Relaxed crystal structures

ErB2C2 (P4/mbm), relaxed in r2SCAN:
{"group": "P4/mbm", "cell": {"a": 5.315, "c": 3.508}, "sites": [["Er", "2a", 0, 0, 0], ["B", "4h", 0.1363, 0.6363, 0.5], ["C", "4h", 0.3376, 0.8376, 0.5]]}

Y2BC2 (I4/mmm), relaxed in PBEsol:
{"group": "I4/mmm", "cell": {"a": 3.58, "c": 10.952}, "sites": [["Y", "4e", 0, 0, 0.3522], ["B", "2a", 0, 0, 0], ["C", "4e", 0, 0, 0.1363]]}
